Relaxed structures from a DFT study of the reaction Cl* + H* → HCl(g) (recombinative desorption) at two neighbouring rebonded atoms at a step's foot (Si-Cl and Ge-H) on otherwise Cl-covered Si(001)-2×1 with rebonded SB steps

They can include metastable forms and reference structures, such as a clean host or a free molecule. Learned potentials proposed many of the starting structures, and made any amorphous part.

A slab (Cl27GeH65Si203), relaxed in r2SCAN+rVV10 with the first 128 atoms held:
296
Lattice="15.3748 0 0 0 30.7495 0 0 0 22.5" pbc="T T F"
H 1.922 0.789 6
H 5.766 0.789 6
H 9.609 0.789 6
H 13.453 0.789 6
H 1.922 3.055 6
H 5.766 3.055 6
H 9.609 3.055 6
H 13.453 3.055 6
H 1.922 4.633 6
H 5.766 4.633 6
H 9.609 4.633 6
H 13.453 4.633 6
H 1.922 6.899 6
H 5.766 6.899 6
H 9.609 6.899 6
H 13.453 6.899 6
H 1.922 8.476 6
H 5.766 8.476 6
H 9.609 8.476 6
H 13.453 8.476 6
H 1.922 10.742 6
H 5.766 10.742 6
H 9.609 10.742 6
H 13.453 10.742 6
H 1.922 12.32 6
H 5.766 12.32 6
H 9.609 12.32 6
H 13.453 12.32 6
H 1.922 14.586 6
H 5.766 14.586 6
H 9.609 14.586 6
H 13.453 14.586 6
H 1.922 16.164 6
H 5.766 16.164 6
H 9.609 16.164 6
H 13.453 16.164 6
H 1.922 18.43 6
H 5.766 18.43 6
H 9.609 18.43 6
H 13.453 18.43 6
H 1.922 20.007 6
H 5.766 20.007 6
H 9.609 20.007 6
H 13.453 20.007 6
H 1.922 22.273 6
H 5.766 22.273 6
H 9.609 22.273 6
H 13.453 22.273 6
H 1.922 23.851 6
H 5.766 23.851 6
H 9.609 23.851 6
H 13.453 23.851 6
H 1.922 26.117 6
H 5.766 26.117 6
H 9.609 26.117 6
H 13.453 26.117 6
H 1.922 27.695 6
H 5.766 27.695 6
H 9.609 27.695 6
H 13.453 27.695 6
H 1.922 29.961 6
H 5.766 29.961 6
H 9.609 29.961 6
H 13.453 29.961 6
Si 1.922 1.922 6.968
Si 5.766 1.922 6.968
Si 9.609 1.922 6.968
Si 13.453 1.922 6.968
Si 1.922 5.766 6.968
Si 5.766 5.766 6.968
Si 9.609 5.766 6.968
Si 13.453 5.766 6.968
Si 1.922 9.609 6.968
Si 5.766 9.609 6.968
Si 9.609 9.609 6.968
Si 13.453 9.609 6.968
Si 1.922 13.453 6.968
Si 5.766 13.453 6.968
Si 9.609 13.453 6.968
Si 13.453 13.453 6.968
Si 1.922 17.297 6.968
Si 5.766 17.297 6.968
Si 9.609 17.297 6.968
Si 13.453 17.297 6.968
Si 1.922 21.14 6.968
Si 5.766 21.14 6.968
Si 9.609 21.14 6.968
Si 13.453 21.14 6.968
Si 1.922 24.984 6.968
Si 5.766 24.984 6.968
Si 9.609 24.984 6.968
Si 13.453 24.984 6.968
Si 1.922 28.828 6.968
Si 5.766 28.828 6.968
Si 9.609 28.828 6.968
Si 13.453 28.828 6.968
Si 0 1.922 8.327
Si 3.844 1.922 8.327
Si 7.687 1.922 8.327
Si 11.531 1.922 8.327
Si 0 5.766 8.327
Si 3.844 5.766 8.327
Si 7.687 5.766 8.327
Si 11.531 5.766 8.327
Si 0 9.609 8.327
Si 3.844 9.609 8.327
Si 7.687 9.609 8.327
Si 11.531 9.609 8.327
Si 0 13.453 8.327
Si 3.844 13.453 8.327
Si 7.687 13.453 8.327
Si 11.531 13.453 8.327
Si 0 17.297 8.327
Si 3.844 17.297 8.327
Si 7.687 17.297 8.327
Si 11.531 17.297 8.327
Si 0 21.14 8.327
Si 3.844 21.14 8.327
Si 7.687 21.14 8.327
Si 11.531 21.14 8.327
Si 0 24.984 8.327
Si 3.844 24.984 8.327
Si 7.687 24.984 8.327
Si 11.531 24.984 8.327
Si 0 28.828 8.327
Si 3.844 28.828 8.327
Si 7.687 28.828 8.327
Si 11.531 28.828 8.327
Si 0 3.843 9.632
Si 3.844 3.844 9.632
Si 7.687 3.843 9.632
Si 11.531 3.843 9.632
Si 3.861 11.527 9.621
Si 7.671 11.529 9.619
Si 11.548 11.528 9.62
Si 15.359 11.529 9.62
Si 3.86 26.909 9.619
Si 7.671 26.909 9.619
Si 11.547 26.909 9.619
Si 15.358 26.909 9.619
Si 3.868 15.381 9.669
Si 7.663 15.381 9.669
Si 11.555 15.381 9.67
Si 15.35 15.381 9.669
Si 3.876 19.219 9.708
Si 7.654 19.219 9.708
Si 11.563 19.219 9.708
Si 15.342 19.218 9.708
Si 3.868 23.056 9.669
Si 7.663 23.056 9.669
Si 11.555 23.056 9.669
Si 15.35 23.056 9.669
Si 0 7.719 9.788
Si 3.846 7.719 9.789
Si 7.684 7.719 9.788
Si 11.533 7.719 9.789
Si 3.846 30.718 9.789
Si 7.686 30.718 9.789
Si 11.533 30.718 9.789
Si 15.372 30.718 9.789
Si 1.922 11.514 10.887
Si 9.609 11.515 10.884
Si 1.922 26.921 10.885
Si 9.609 26.921 10.885
Si 1.922 3.843 10.953
Si 5.766 3.843 10.953
Si 9.609 3.842 10.953
Si 13.453 3.842 10.953
Si 5.767 11.585 10.961
Si 13.454 11.583 10.959
Si 1.922 15.389 10.954
Si 9.609 15.387 10.955
Si 1.922 19.218 11.003
Si 9.609 19.219 11.002
Si 1.921 23.048 10.954
Si 9.609 23.048 10.954
Si 13.453 26.85 10.957
Si 5.765 26.85 10.957
Si 5.766 15.429 11.071
Si 13.453 15.427 11.072
Si 5.765 23.008 11.071
Si 13.452 23.008 11.071
Si 1.923 7.766 11.225
Si 5.765 7.784 11.235
Si 9.607 7.767 11.222
Si 13.455 7.783 11.233
Si 5.765 19.219 11.167
Si 13.452 19.218 11.167
Si 1.922 30.67 11.224
Si 5.766 30.653 11.234
Si 9.609 30.67 11.225
Si 13.453 30.652 11.235
Si 1.923 13.417 12.187
Si 9.61 13.416 12.189
Si 1.921 25.019 12.187
Si 9.609 25.019 12.187
Si 5.766 13.475 12.342
Si 13.453 13.473 12.344
Si 1.921 17.276 12.308
Si 9.608 17.276 12.307
Si 1.921 21.161 12.308
Si 9.609 21.161 12.308
Si 5.765 24.962 12.341
Si 13.453 24.962 12.342
Si 1.922 1.991 12.424
Si 5.765 1.985 12.422
Si 9.609 1.991 12.425
Si 13.453 1.985 12.423
Si 1.922 5.695 12.424
Si 5.765 5.701 12.422
Si 9.608 5.696 12.421
Si 13.454 5.701 12.42
Si 1.926 9.844 12.528
Si 9.596 9.845 12.515
Si 13.467 9.87 12.544
Si 5.765 17.275 12.546
Si 13.452 17.274 12.547
Si 5.765 21.163 12.547
Si 13.452 21.162 12.547
Si 1.921 28.591 12.524
Si 5.765 28.563 12.547
Si 9.609 28.591 12.523
Si 13.452 28.563 12.547
Si 5.763 9.872 12.553
Si -0.001 2.629 13.632
Si 3.845 2.63 13.632
Si 7.685 2.629 13.632
Si 11.532 2.632 13.632
Si -0.001 5.056 13.631
Si 3.845 5.056 13.633
Si 7.686 5.056 13.63
Si 11.532 5.059 13.627
Si 0.053 13.13 13.583
Si 3.792 13.132 13.584
Si 7.739 13.132 13.583
Si 11.479 13.146 13.589
Si 0.051 25.305 13.584
Si 3.791 25.306 13.583
Si 7.738 25.306 13.583
Si 11.479 25.307 13.583
Si 0.023 10.625 13.731
Si 3.825 10.629 13.738
Si 7.707 10.627 13.73
Si 0.019 27.81 13.735
Si 3.824 27.809 13.735
Si 7.706 27.81 13.735
Si 11.512 27.81 13.735
Ge 11.51 10.611 13.791
Si 0.103 17.18 13.8
Si 3.739 17.18 13.801
Si 7.791 17.182 13.799
Si 11.425 17.187 13.8
Si 0.104 21.255 13.801
Si 3.739 21.256 13.801
Si 7.791 21.258 13.8
Si 11.426 21.259 13.801
Si 0.701 15.065 14.903
Si 3.142 15.067 14.904
Si 8.387 15.07 14.904
Si 10.827 15.078 14.905
Si 0.701 23.37 14.904
Si 3.142 23.371 14.904
Si 8.388 23.372 14.904
Si 10.829 23.373 14.905
Si 0.704 19.217 14.979
Si 3.136 19.218 14.978
Si 8.391 19.22 14.977
Si 10.824 19.223 14.977
H 11.497 10.095 15.233
Cl 0.001 1.914 15.565
Cl 3.843 1.912 15.564
Cl 7.686 1.914 15.565
Cl 11.531 1.92 15.566
Cl 0 5.773 15.564
Cl 3.843 5.774 15.565
Cl 7.687 5.773 15.563
Cl 11.531 5.785 15.558
Cl 3.826 9.939 15.684
Cl 7.767 9.936 15.678
Cl 15.355 9.937 15.68
Cl 0.017 28.501 15.679
Cl 3.825 28.501 15.679
Cl 7.704 28.503 15.679
Cl 11.513 28.502 15.679
Cl 0.04 15.088 16.857
Cl 3.8 15.091 16.859
Cl 7.724 15.094 16.857
Cl 11.482 15.103 16.862
Cl 0.032 19.218 16.929
Cl 3.805 19.219 16.928
Cl 7.72 19.22 16.927
Cl 11.494 19.222 16.928
Cl 0.041 23.345 16.858
Cl 3.8 23.346 16.857
Cl 7.728 23.347 16.858
Cl 11.488 23.348 16.858
